Relaxed point defects in TaW (Fd-3m)

Each is one defect in a periodic cell, named by the atoms that it adds and removes. Nearby atoms may have rearranged, and its site needn't be the most stable one. Unless it was free, the lattice is the bulk crystal's, which may come from another functional.

Cu in place of one Ta atom (CuTa31W32), relaxed in r2SCAN:
64
Lattice="-6.4488 -6.4488 6.4488 -6.4488 6.4488 6.4488 -6.4488 6.4488 -6.4488" pbc="T T T"
W -7.244 5.653 -4.041
W -8.872 4.026 -2.413
Ta -5.644 4.037 -2.424
Ta -8.861 7.253 -2.424
Ta -10.515 2.382 -0.77
W -7.267 2.418 -0.806
Ta -4.025 2.42 -0.807
W -10.479 5.63 -0.806
Ta -7.256 5.641 -0.812
Ta -10.478 8.873 -0.807
Cu -12.091 0.806 0.806
W -8.881 0.806 0.806
Ta -5.643 0.806 0.806
W -2.404 0.806 0.806
W -12.091 4.016 0.806
Ta -8.873 4.024 0.808
W -5.643 4.03 0.806
Ta -12.091 7.255 0.806
W -8.867 7.255 0.806
W -12.091 10.493 0.806
Ta -10.515 -0.77 2.382
W -7.267 -0.806 2.418
Ta -4.025 -0.807 2.42
Ta -13.668 2.382 2.382
W -10.49 2.408 2.408
Ta -7.261 2.42 2.42
W -4.018 2.418 2.418
W -13.704 5.63 2.418
Ta -10.478 5.637 2.42
W -7.255 5.643 2.431
Ta -13.705 8.873 2.42
W -10.479 8.879 2.418
W -8.872 -2.413 4.026
Ta -5.644 -2.424 4.037
W -12.091 0.806 4.016
Ta -8.873 0.808 4.024
W -5.643 0.806 4.03
W -15.311 4.026 4.026
Ta -12.09 4.024 4.024
W -8.862 4.035 4.035
Ta -5.641 4.037 4.037
Ta -15.322 7.253 4.037
W -12.091 7.255 4.03
Ta -8.861 7.257 4.037
W -10.479 -0.806 5.63
Ta -7.256 -0.812 5.641
W -13.704 2.418 5.63
Ta -10.478 2.42 5.637
W -7.255 2.431 5.643
Ta -13.709 5.641 5.641
W -10.467 5.643 5.643
W -7.244 -4.041 5.653
W -16.939 5.653 5.653
Ta -7.219 5.679 5.679
Ta -8.861 -2.424 7.253
Ta -12.091 0.806 7.255
W -8.867 0.806 7.255
Ta -15.322 4.037 7.253
W -12.091 4.03 7.255
Ta -8.861 4.037 7.257
Ta -10.478 -0.807 8.873
Ta -13.705 2.42 8.873
W -10.479 2.418 8.879
W -12.091 0.806 10.493

Cu in place of one W atom (CuTa32W31), relaxed in r2SCAN:
64
Lattice="-6.4488 -6.4488 6.4488 -6.4488 6.4488 6.4488 -6.4488 6.4488 -6.4488" pbc="T T T"
W -7.252 5.646 -4.03
W -8.87 4.028 -2.409
Ta -5.642 4.034 -2.419
Ta -8.863 7.256 -2.419
Ta -10.479 2.418 -0.788
W -7.258 2.418 -0.803
Ta -4.03 2.418 -0.806
W -10.479 5.64 -0.803
Ta -7.258 5.639 -0.803
Ta -10.479 8.867 -0.806
Ta -12.08 0.818 0.818
W -8.85 0.789 0.789
Ta -5.646 0.807 0.807
W -2.409 0.809 0.809
W -12.109 4.048 0.789
Ta -8.879 4.019 0.818
W -5.652 4.028 0.809
W -8.87 7.245 0.809
Ta -12.091 7.251 0.807
W -12.089 10.489 0.809
Ta -10.479 -0.788 2.418
W -7.258 -0.803 2.418
Ta -4.03 -0.806 2.418
Ta -13.685 2.418 2.418
Cu -10.479 2.418 2.418
Ta -7.273 2.418 2.418
W -4.03 2.418 2.418
W -13.701 5.64 2.418
Ta -10.479 5.624 2.418
W -7.258 5.64 2.418
Ta -13.704 8.867 2.418
W -10.479 8.867 2.418
W -8.87 -2.409 4.028
Ta -5.642 -2.419 4.034
W -12.109 0.789 4.048
Ta -8.879 0.818 4.019
W -5.652 0.809 4.028
W -15.306 4.028 4.028
Ta -12.08 4.019 4.019
W -8.85 4.048 4.048
Ta -5.646 4.03 4.03
W -12.089 7.245 4.028
Ta -15.317 7.256 4.034
Ta -8.868 7.251 4.03
W -7.252 -4.03 5.646
W -10.479 -0.803 5.64
Ta -7.258 -0.803 5.639
W -13.701 2.418 5.64
Ta -10.479 2.418 5.624
W -7.258 2.418 5.64
W -16.928 5.646 5.646
Ta -13.7 5.639 5.639
W -10.479 5.64 5.64
Ta -7.252 5.646 5.646
W -8.87 0.809 7.245
W -12.089 4.028 7.245
Ta -8.863 -2.419 7.256
Ta -12.091 0.807 7.251
Ta -15.317 4.034 7.256
Ta -8.868 4.03 7.251
Ta -10.479 -0.806 8.867
Ta -13.704 2.418 8.867
W -10.479 2.418 8.867
W -12.089 0.809 10.489
